Relaxed point defects in Lu2Te3 (R-3)

Each is one defect in a periodic cell, named by the atoms that it adds and removes. Nearby atoms may have rearranged, and its site needn't be the most stable one. Unless it was free, the lattice is the bulk crystal's, which may come from another functional.

One interstitial H atom (HLu20Te30, charge +1), loosely relaxed in r2SCAN+rVV10:
51
Lattice="0 -8.5164 -7.0382 11.0632 -6.3873 0 -3.6877 -10.6456 7.0382" pbc="T T T"
Lu 7.376 -12.76 -6.874
Te 8.624 -14.957 -5.293
Te 4.865 -12.773 -5.277
Te 1.251 -10.606 -5.333
Lu 7.4 -17.034 -3.502
Lu 3.677 -10.659 -3.522
Lu 0.05 -4.32 -3.542
Te 9.811 -8.416 -1.903
Te -1.136 -14.912 -1.75
Te 2.458 -12.74 -1.753
Te 6.111 -10.698 -1.757
Te 2.528 -8.532 -1.761
Te 6.134 -6.314 -1.778
Te 6.153 -19.105 -1.734
Te 2.459 -17.074 -1.709
Te 6.223 -14.926 -1.724
Te 9.842 -12.719 -1.746
Te -1.235 -10.697 -1.747
Te 2.429 -4.292 -1.748
Lu 7.42 -21.282 -0.152
Lu 7.315 -8.491 -0.151
Lu 3.709 -14.873 -0.13
Lu 0.034 -8.54 -0.134
Lu 3.713 -19.175 0.029
Lu -3.674 -19.112 0.004
Lu 0.028 -12.78 0.015
Lu 7.396 -12.769 0.006
Lu 3.715 -6.398 -0.007
Lu 3.699 -10.649 0.146
Lu 0.036 -17.035 0.159
Lu 7.435 -17.03 0.161
Lu 0.087 -4.366 0.181
Te 8.596 -10.577 1.685
Te 4.997 -21.251 1.766
Te 1.262 -19.219 1.778
Te -2.476 -17.043 1.762
Te 1.304 -14.865 1.768
Te 8.683 -14.845 1.764
Te -2.412 -12.831 1.787
Te 4.969 -12.817 1.771
Te 1.203 -10.642 1.777
Te 4.965 -8.474 1.767
Te 1.299 -6.457 1.789
Te 4.939 -17.061 1.854
Lu 3.692 -14.839 3.548
Lu 0.027 -8.531 3.544
H 5.634 -18.16 3.704
Te 6.114 -14.928 5.295
Te 2.525 -12.757 5.295
Te -1.235 -10.596 5.289
Lu 0.018 -12.767 6.901

One interstitial H atom (HLu20Te30, charge -1), relaxed in r2SCAN+rVV10:
51
Lattice="0 -8.5164 -7.0382 11.0632 -6.3873 0 -3.6877 -10.6456 7.0382" pbc="T T T"
Lu 7.357 -12.778 -6.897
Te 8.629 -14.941 -5.283
Te 1.214 -10.504 -5.167
Te 5.007 -12.747 -5.1
Lu 7.377 -17.071 -3.569
Lu 3.681 -10.569 -3.456
Te 2.5 -4.319 -2.136
Te 6.097 -19.113 -1.79
Te 2.4 -17.077 -1.753
Te -1.178 -14.941 -1.772
Te 6.226 -14.898 -1.77
Te 2.451 -12.695 -1.735
Te 9.877 -12.705 -1.712
Te -1.286 -10.688 -1.746
Te 6.117 -10.669 -1.717
Te 9.935 -8.551 -1.746
Te 2.549 -8.452 -1.678
Te 6.074 -6.305 -1.719
Lu 7.362 -21.296 -0.184
Lu 3.712 -14.902 -0.17
Lu 7.404 -8.485 -0.159
Lu 0.019 -8.527 -0.13
Lu 3.646 -19.181 -0.029
Lu -0.016 -12.788 -0.022
Lu 7.422 -12.744 0.018
Lu 3.551 -2.411 -0.049
Lu 7.338 -17.027 0.117
Lu 3.559 -6.109 0.094
Lu 0.346 -4.255 0.132
Lu -0.019 -17.071 0.151
Lu 3.703 -10.597 0.188
H 2.483 -4.292 0.547
Te 4.949 -21.23 1.716
Te 1.219 -19.265 1.717
Te -2.547 -17.021 1.714
Te 4.83 -17.029 1.743
Te 1.276 -14.871 1.707
Te 8.628 -14.886 1.748
Te -2.476 -12.823 1.698
Te 8.655 -10.598 1.701
Te 4.966 -8.385 1.718
Te 4.942 -12.825 1.757
Te 1.165 -10.676 1.764
Te 1.185 -6.525 1.854
Lu 7.331 -21.289 3.486
Lu 3.652 -14.9 3.52
Lu -0.064 -8.624 3.561
Te 6.087 -14.96 5.272
Te 2.428 -12.825 5.319
Te -1.222 -10.697 5.341
Lu 7.37 -17.047 7.018

One interstitial H atom (HLu20Te30, atomic moments summing to 0.5 μB), loosely relaxed in r2SCAN+rVV10:
51
Lattice="0 -8.5164 -7.0382 11.0632 -6.3873 0 -3.6877 -10.6456 7.0382" pbc="T T T"
Lu 7.391 -12.766 -6.885
Te 8.633 -14.96 -5.277
Te 4.877 -12.774 -5.272
Te 1.258 -10.616 -5.335
Lu 7.397 -17.041 -3.507
Lu 3.683 -10.658 -3.525
Lu 0.045 -4.315 -3.508
Te 9.812 -8.412 -1.915
Te 9.827 -12.74 -1.76
Te 6.11 -10.692 -1.75
Te 2.531 -8.534 -1.76
Te 6.144 -6.311 -1.774
Te 2.449 -4.29 -1.751
Te 6.161 -19.116 -1.749
Te 2.451 -17.066 -1.707
Te -1.157 -14.911 -1.746
Te 6.224 -14.928 -1.726
Te 2.46 -12.74 -1.744
Te -1.235 -10.704 -1.749
Lu 7.408 -21.279 -0.094
Lu 3.72 -14.877 -0.119
Lu 0.024 -8.534 -0.141
Lu 7.341 -8.486 -0.14
Lu 3.723 -19.172 0.023
Lu -3.68 -19.115 0.003
Lu 0.02 -12.781 0.021
Lu 7.404 -12.774 0
Lu 3.72 -6.391 -0.011
Lu 7.428 -17.053 0.146
Lu 3.703 -10.644 0.15
Lu 0.073 -4.361 0.149
Lu 0.02 -17.035 0.153
Te 8.59 -10.585 1.685
Te 4.979 -21.247 1.772
Te 1.265 -19.213 1.771
Te 4.936 -17.061 1.84
Te -2.484 -17.047 1.769
Te 1.293 -14.873 1.768
Te 8.681 -14.853 1.755
Te -2.412 -12.825 1.799
Te 4.976 -12.808 1.774
Te 1.196 -10.637 1.773
Te 4.968 -8.47 1.761
Te 1.292 -6.454 1.772
Lu 3.696 -14.839 3.527
Lu 0.022 -8.524 3.546
H 5.634 -18.119 3.716
Te 6.116 -14.925 5.299
Te 2.537 -12.763 5.299
Te -1.234 -10.603 5.286
Lu 0.021 -12.774 6.903
